Relaxed surfaces of VGe2 (P6222)

Miller indices refer to the conventional cell with roughly a = 4.8 Å, c = 6.6 Å. A slab's termination, or an adsorbate's site, needn't be the most stable one. Unless it was free, the lattice is the bulk crystal's, which may come from another functional.

A (0001) slab (12 Ge and 6 V atoms), relaxed in RPBE:
18
Lattice="4.8574 0 0 -2.4287 4.2066 0 0 0 25.6751" pbc="T T F"
Ge 0.082 1.509 7.103
Ge 2.347 2.698 7.103
V 2.429 0 7.446
Ge 3.696 0.727 9.454
Ge -1.267 3.48 9.454
V 1.214 2.103 9.557
Ge 1.226 0.689 11.72
V -1.214 2.103 11.726
Ge 1.203 3.518 11.72
V 2.429 0 13.949
Ge -0.017 1.406 13.955
Ge 2.445 2.801 13.955
V 1.214 2.103 16.118
Ge 3.647 0.643 16.221
Ge -1.219 3.564 16.221
V -1.214 2.103 18.229
Ge 1.266 0.825 18.572
Ge 1.163 3.381 18.572

A (0001) slab with CO added as an adsorbate (1 C, 36 Ge, 1 O and 18 V atoms), relaxed in RPBE with the first 27 atoms held:
56
Lattice="0 8.4132 0 -7.2861 4.2066 0 0 0 25.6751" pbc="T T F"
Ge -2.511 2.698 5.853
Ge -7.204 5.715 5.853
Ge -2.347 5.715 5.853
Ge -4.939 6.904 5.853
Ge -0.082 6.904 5.853
Ge -4.775 9.922 5.853
V -4.857 4.207 6.196
V 0 4.207 6.196
V -2.429 8.413 6.196
Ge -1.161 0.727 8.204
Ge -1.267 3.48 8.204
Ge -3.59 4.933 8.204
Ge -3.696 7.687 8.204
Ge -6.019 9.14 8.204
Ge -6.125 11.893 8.204
V -3.643 2.103 8.307
V -6.072 6.31 8.307
V -1.214 6.31 8.307
V -1.214 2.103 10.476
Ge -3.654 3.518 10.47
Ge -6.06 4.895 10.47
Ge -1.203 4.895 10.47
V -3.643 6.31 10.476
Ge -6.083 7.725 10.47
Ge -1.226 7.725 10.47
Ge -3.632 9.102 10.47
V -6.072 10.517 10.476
Ge -0.017 1.392 12.729
Ge -2.415 2.796 12.684
V -4.867 4.198 12.704
V 0.001 4.207 12.693
Ge -2.436 5.619 12.697
Ge -4.842 7.013 12.705
V -2.424 8.426 12.702
Ge -4.873 9.823 12.687
Ge -7.271 11.227 12.727
V -3.643 2.107 14.836
Ge -1.214 3.521 14.91
V -6.042 6.322 14.882
V -1.243 6.295 14.894
Ge -6.078 9.097 14.915
Ge -6.072 3.583 15.019
Ge -3.619 4.85 14.952
Ge -3.66 7.775 14.984
Ge -1.215 9.031 15.023
V -1.164 2.178 16.987
V -3.657 6.283 17.045
V -6.11 10.451 16.997
Ge -3.949 3.494 17.28
Ge -1.252 4.752 17.285
Ge -5.917 7.838 17.277
Ge -3.422 9.298 17.293
Ge -6.167 5.271 17.379
Ge -1.185 7.291 17.417
C -3.703 6.3 19.027
O -3.727 6.308 20.19

A (0001) slab (36 Ge and 18 V atoms), relaxed in RPBE with the first 27 atoms held:
54
Lattice="0 8.4132 0 -7.2861 4.2066 0 0 0 25.6751" pbc="T T F"
Ge -2.511 2.698 5.853
Ge -7.204 5.715 5.853
Ge -2.347 5.715 5.853
Ge -4.939 6.904 5.853
Ge -0.082 6.904 5.853
Ge -4.775 9.922 5.853
V -4.857 4.207 6.196
V 0 4.207 6.196
V -2.429 8.413 6.196
Ge -1.161 0.727 8.204
Ge -1.267 3.48 8.204
Ge -3.59 4.933 8.204
Ge -3.696 7.687 8.204
Ge -6.019 9.14 8.204
Ge -6.125 11.893 8.204
V -3.643 2.103 8.307
V -6.072 6.31 8.307
V -1.214 6.31 8.307
V -1.214 2.103 10.476
Ge -3.654 3.518 10.47
Ge -6.06 4.895 10.47
Ge -1.203 4.895 10.47
V -3.643 6.31 10.476
Ge -6.083 7.725 10.47
Ge -1.226 7.725 10.47
Ge -3.632 9.102 10.47
V -6.072 10.517 10.476
Ge -0.018 1.392 12.731
Ge -2.416 2.792 12.686
V -4.866 4.198 12.7
V -0.001 4.205 12.691
Ge -2.435 5.621 12.701
Ge -4.843 7.011 12.709
V -2.427 8.423 12.697
Ge -4.874 9.824 12.689
Ge -7.271 11.225 12.731
V -3.648 2.109 14.844
Ge -1.217 3.522 14.91
Ge -3.628 4.843 14.939
V -6.055 6.321 14.895
V -1.23 6.292 14.91
Ge -6.084 9.093 14.914
Ge -6.078 3.59 15.024
Ge -3.653 7.779 14.974
Ge -1.214 9.023 15.02
V -1.18 2.171 16.968
V -3.67 6.278 16.97
V -6.121 10.449 16.982
Ge -4.018 3.538 17.299
Ge -1.275 4.723 17.317
Ge -5.834 7.867 17.309
Ge -3.415 9.309 17.295
Ge -6.163 5.33 17.439
Ge -1.226 7.241 17.469
